Relaxed structures: P42/mnm SnO2(100) on I4/mmm Ba2ZrO4(001)

6 cells of SnO2(100) on 5 of Ba2ZrO4(001), with [001] along [2-10]; the film is strained by −1.6% and −2.8% in the plane and +2.7% along its normal. The learned potential PET-MAD placed the film on the substrate, for up to three pairs of terminations. DFT then relaxed up to 6 Å on each side of the interface, with the rest of the substrate held and the rest of the film rigid, and the same atoms of each slab alone.

The interface (30 Ba, 156 O, 48 Sn and 15 Zr atoms), relaxed in r2SCAN+rVV10:
249
Lattice="4.1816 8.3632 0 -8.3632 4.1816 0 0 0 53.76" pbc="T T F"
O -4.193 4.186 7.131
O -0.012 4.186 7.131
O -4.193 8.367 7.131
O -0.012 8.367 7.131
O 4.17 8.367 7.131
Ba -2.087 2.093 7.25
Ba -6.269 6.275 7.25
Ba -2.087 6.275 7.25
Ba 2.094 6.275 7.25
Ba -2.087 10.457 7.25
Zr -0.003 0.002 9.196
O -4.188 2.093 9.201
O -0.007 2.093 9.201
O -6.277 4.179 9.199
Zr -4.185 4.184 9.196
O -2.095 4.179 9.199
Zr -0.003 4.184 9.196
O 2.086 4.179 9.199
O -4.188 6.275 9.201
O -0.007 6.275 9.201
Zr -4.185 8.366 9.196
O -2.095 8.36 9.199
Zr -0.003 8.366 9.196
O 2.086 8.36 9.199
O -4.188 10.457 9.201
Ba -2.094 2.091 11.204
Ba -6.276 6.273 11.204
Ba -2.094 6.273 11.204
Ba 2.088 6.273 11.204
Ba -2.094 10.454 11.204
O -0.005 0.008 11.346
O -4.187 4.19 11.346
O -0.005 4.19 11.346
O -4.187 8.371 11.346
O -0.005 8.371 11.346
O -2.091 2.091 13.809
O -6.272 6.272 13.809
O -2.091 6.272 13.809
O 2.091 6.272 13.809
O -2.091 10.454 13.809
Ba 0 0 13.945
Ba -4.182 4.182 13.945
Ba 0 4.182 13.945
Ba -4.182 8.363 13.945
Ba 0 8.363 13.945
O -4.182 2.091 15.928
Zr -2.091 2.091 15.928
O 0 2.091 15.928
O -6.272 4.182 15.928
O -2.091 4.182 15.928
O 2.091 4.182 15.928
Zr -6.272 6.272 15.928
O -4.182 6.272 15.928
Zr -2.091 6.272 15.928
O 0 6.272 15.928
Zr 2.091 6.272 15.928
O -2.091 8.363 15.928
O 2.091 8.363 15.928
O -4.182 10.454 15.928
Zr -2.091 10.454 15.928
Ba 0 0 17.91
Ba -4.182 4.182 17.91
Ba 0 4.182 17.91
Ba -4.182 8.363 17.91
Ba 0 8.363 17.91
O -2.091 2.091 18.046
O -6.272 6.272 18.046
O -2.091 6.272 18.046
O 2.091 6.272 18.046
O -2.091 10.454 18.046
O -4.187 4.18 20.523
O 0.023 4.199 20.534
O -0.065 8.372 20.516
O -4.132 12.507 20.5
O -4.147 8.382 20.568
Ba -2.089 2.118 20.666
Ba 2.103 6.242 20.677
Ba -6.263 6.287 20.678
Ba -2.08 6.283 20.681
Ba -2.088 10.444 20.672
O 2.098 8.37 22.484
Zr -0.004 0.003 22.633
O 0.024 2.097 22.62
O -4.173 6.275 22.617
O -4.184 2.101 22.664
O -6.28 4.155 22.682
Zr -4.179 4.196 22.661
O -2.088 4.185 22.671
Zr 0.012 4.195 22.698
O -0.003 6.277 22.659
O -6.252 8.376 22.696
Zr -4.157 8.356 22.721
Zr 0.017 8.353 22.659
O -4.168 10.445 22.731
O -2.067 8.391 22.755
Ba -2.105 2.062 24.627
Ba -2.015 10.518 24.646
O -4.247 4.239 24.72
O 0.006 4.186 24.745
Ba -2.123 6.205 24.748
Ba -6.299 6.295 24.674
Ba 2.169 6.302 24.72
O 0.259 8.416 24.691
O 3.979 8.379 24.667
O -4.147 8.223 24.797
O -7.251 4.254 27.249
O -3.223 2.18 27.258
O -6.084 7.06 27.327
O -4.767 10.005 27.345
O -1.97 5.039 27.38
O -0.6 7.764 27.371
Sn -4.803 8.237 28.293
Sn -2.037 3.325 28.404
Sn -6.126 5.395 28.444
Sn -0.635 6.092 28.439
Sn 0.74 8.88 28.351
Sn -3.42 11.028 28.41
O -1.739 1.428 29.23
O -0.322 4.197 29.217
O -4.473 6.346 29.223
O 1.088 7 29.202
O -3.101 9.106 29.167
O -5.902 3.515 29.302
O -7.358 5.985 29.939
O -5.949 8.782 29.907
O -0.383 9.479 29.933
O -3.183 3.907 29.955
O -1.767 6.681 29.996
O -4.565 11.592 29.959
Sn -0.593 0.878 30.85
Sn 0.84 3.647 30.824
Sn 2.216 6.434 30.828
Sn -1.977 8.536 30.823
Sn -4.75 2.943 30.867
Sn -3.372 5.751 30.854
O -0.731 2.702 31.745
O 0.657 5.47 31.734
O -3.528 7.579 31.747
O -4.915 4.777 31.76
O 2.046 8.255 31.751
O -2.131 10.341 31.757
O -6.297 7.211 32.342
O -0.729 7.913 32.346
O -4.91 10 32.344
O -3.507 2.33 32.353
O -7.699 4.428 32.35
O -2.128 5.122 32.359
Sn -1.978 3.308 33.278
Sn -6.16 5.398 33.278
Sn -0.584 6.095 33.278
Sn -4.766 8.186 33.278
Sn 0.81 8.883 33.278
Sn -3.372 10.974 33.278
O -1.87 1.515 34.243
O -6.052 3.606 34.243
O -0.476 4.303 34.243
O -4.658 6.394 34.243
O 0.917 7.09 34.243
O -3.264 9.181 34.243
O 0.918 1.864 34.751
O -3.264 3.955 34.751
O 2.312 4.652 34.751
O -1.87 6.743 34.751
O 3.706 7.44 34.751
O -0.476 9.531 34.751
Sn -0.583 0.869 35.717
Sn -4.765 2.959 35.717
Sn 0.81 3.656 35.717
Sn -3.371 5.747 35.717
Sn 2.204 6.444 35.717
Sn -1.977 8.535 35.717
O -0.695 2.663 36.68
O -4.876 4.754 36.68
O 0.699 5.451 36.68
O -3.482 7.542 36.68
O 2.093 8.239 36.68
O -2.088 10.33 36.68
O -3.483 2.314 37.193
O -7.665 4.405 37.193
O -2.089 5.102 37.193
O -6.271 7.192 37.193
O -0.695 7.89 37.193
O -4.877 9.98 37.193
Sn -1.978 3.308 38.156
Sn -6.16 5.398 38.156
Sn -0.584 6.095 38.156
Sn -4.766 8.186 38.156
Sn 0.81 8.883 38.156
Sn -3.372 10.974 38.156
O -1.87 1.515 39.122
O -6.052 3.606 39.122
O -0.476 4.303 39.122
O -4.658 6.394 39.122
O 0.917 7.09 39.122
O -3.264 9.181 39.122
O 0.918 1.864 39.63
O -3.264 3.955 39.63
O 2.312 4.652 39.63
O -1.87 6.743 39.63
O 3.706 7.44 39.63
O -0.476 9.531 39.63
Sn -0.583 0.869 40.595
Sn -4.765 2.959 40.595
Sn 0.81 3.656 40.595
Sn -3.371 5.747 40.595
Sn 2.204 6.444 40.595
Sn -1.977 8.535 40.595
O -0.727 2.683 41.516
O -4.908 4.774 41.516
O 0.667 5.471 41.516
O -3.514 7.562 41.516
O 2.061 8.259 41.516
O -2.12 10.35 41.516
O -3.52 2.336 42.118
O -7.702 4.427 42.118
O -2.126 5.124 42.118
O -6.308 7.215 42.118
O -0.733 7.912 42.118
O -4.914 10.003 42.118
Sn -1.968 3.302 43.032
Sn -6.149 5.393 43.032
Sn -0.574 6.09 43.032
Sn -4.756 8.181 43.032
Sn 0.82 8.878 43.032
Sn -3.362 10.969 43.032
O -1.773 1.463 43.91
O -5.955 3.554 43.91
O -0.379 4.251 43.91
O -4.561 6.342 43.91
O 1.015 7.039 43.91
O -3.167 9.129 43.91
O -3.107 3.873 44.635
O -7.288 5.964 44.635
O -1.713 6.661 44.635
O -5.894 8.752 44.635
O -0.319 9.449 44.635
O -4.501 11.54 44.635
Sn -0.623 0.889 45.485
Sn -4.805 2.98 45.485
Sn 0.771 3.677 45.485
Sn -3.411 5.768 45.485
Sn 2.165 6.465 45.485
Sn -2.017 8.556 45.485
O -0.487 2.564 46.533
O -4.668 4.655 46.533
O 0.907 5.352 46.533
O -3.274 7.443 46.533
O 2.301 8.14 46.533
O -1.881 10.231 46.533

The strained slab of P42/mnm SnO2(100) alone (96 O and 48 Sn atoms), relaxed in r2SCAN+rVV10:
144
Lattice="4.1816 8.3632 0 -8.3632 4.1816 0 0 0 33.6" pbc="T T F"
O -3.283 2.228 7.213
O -7.465 4.319 7.212
O -1.89 5.016 7.212
O -6.071 7.107 7.212
O -0.496 7.804 7.212
O -4.677 9.895 7.213
Sn -2.02 3.339 8.257
Sn -6.201 5.43 8.257
Sn -0.626 6.127 8.257
Sn -4.808 8.217 8.257
Sn 0.768 8.914 8.257
Sn -3.414 11.005 8.257
O -1.708 1.44 9.103
O -5.89 3.531 9.104
O -0.314 4.228 9.104
O -4.496 6.319 9.104
O 1.079 7.016 9.103
O -3.102 9.107 9.103
O -3.163 3.91 9.832
O -7.344 6.001 9.832
O -1.769 6.698 9.832
O -5.95 8.789 9.832
O -0.375 9.486 9.832
O -4.556 11.576 9.832
Sn -0.574 0.873 10.707
Sn -4.755 2.964 10.707
Sn 0.82 3.661 10.707
Sn -3.361 5.752 10.707
Sn 2.214 6.449 10.707
Sn -1.968 8.54 10.707
O -0.729 2.693 11.624
O -4.911 4.784 11.624
O 0.665 5.481 11.624
O -3.517 7.572 11.624
O 2.058 8.269 11.624
O -2.123 10.36 11.624
O -3.515 2.343 12.221
O -7.697 4.434 12.221
O -2.121 5.131 12.221
O -6.303 7.222 12.221
O -0.727 7.919 12.221
O -4.909 10.009 12.221
Sn -1.976 3.316 13.142
Sn -6.158 5.407 13.142
Sn -0.582 6.104 13.142
Sn -4.764 8.194 13.142
Sn 0.811 8.891 13.142
Sn -3.37 10.982 13.142
O -1.868 1.523 14.107
O -6.05 3.614 14.107
O -0.474 4.311 14.107
O -4.656 6.402 14.107
O 0.919 7.099 14.107
O -3.262 9.19 14.107
O 0.92 1.873 14.615
O -3.262 3.963 14.615
O 2.314 4.66 14.615
O -1.868 6.751 14.615
O 3.708 7.448 14.615
O -0.474 9.539 14.615
Sn -0.582 0.877 15.581
Sn -4.763 2.968 15.581
Sn 0.812 3.665 15.581
Sn -3.369 5.755 15.581
Sn 2.206 6.452 15.581
Sn -1.975 8.543 15.581
O -0.693 2.672 16.544
O -4.874 4.763 16.544
O 0.701 5.459 16.544
O -3.48 7.55 16.544
O 2.095 8.247 16.544
O -2.087 10.338 16.544
O -3.481 2.322 17.057
O -7.663 4.413 17.057
O -2.087 5.11 17.057
O -6.269 7.201 17.057
O -0.693 7.898 17.057
O -4.875 9.989 17.057
Sn -1.976 3.316 18.02
Sn -6.158 5.407 18.02
Sn -0.582 6.104 18.02
Sn -4.764 8.194 18.02
Sn 0.811 8.891 18.02
Sn -3.37 10.982 18.02
O -1.868 1.523 18.986
O -6.05 3.614 18.986
O -0.474 4.311 18.986
O -4.656 6.402 18.986
O 0.919 7.099 18.986
O -3.262 9.19 18.986
O 0.92 1.873 19.494
O -3.262 3.963 19.494
O 2.314 4.66 19.494
O -1.868 6.751 19.494
O 3.708 7.448 19.494
O -0.474 9.539 19.494
Sn -0.582 0.877 20.459
Sn -4.763 2.968 20.459
Sn 0.812 3.665 20.459
Sn -3.369 5.755 20.459
Sn 2.206 6.452 20.459
Sn -1.975 8.543 20.459
O -0.725 2.692 21.38
O -4.906 4.782 21.38
O 0.669 5.479 21.38
O -3.512 7.57 21.38
O 2.063 8.267 21.38
O -2.118 10.358 21.38
O -3.518 2.345 21.982
O -7.7 4.435 21.982
O -2.124 5.132 21.982
O -6.306 7.223 21.982
O -0.731 7.92 21.982
O -4.912 10.011 21.982
Sn -1.966 3.311 22.896
Sn -6.148 5.401 22.896
Sn -0.572 6.098 22.896
Sn -4.754 8.189 22.896
Sn 0.822 8.886 22.896
Sn -3.36 10.977 22.896
O -1.771 1.471 23.774
O -5.953 3.562 23.774
O -0.377 4.259 23.774
O -4.559 6.35 23.774
O 1.017 7.047 23.774
O -3.165 9.138 23.774
O -3.105 3.881 24.499
O -7.286 5.972 24.499
O -1.711 6.669 24.499
O -5.893 8.76 24.499
O -0.317 9.457 24.499
O -4.499 11.548 24.499
Sn -0.621 0.898 25.349
Sn -4.803 2.989 25.349
Sn 0.773 3.686 25.349
Sn -3.409 5.776 25.349
Sn 2.167 6.473 25.349
Sn -2.015 8.564 25.349
O -0.485 2.573 26.397
O -4.666 4.663 26.397
O 0.909 5.36 26.397
O -3.273 7.451 26.397
O 2.303 8.148 26.397
O -1.879 10.239 26.397
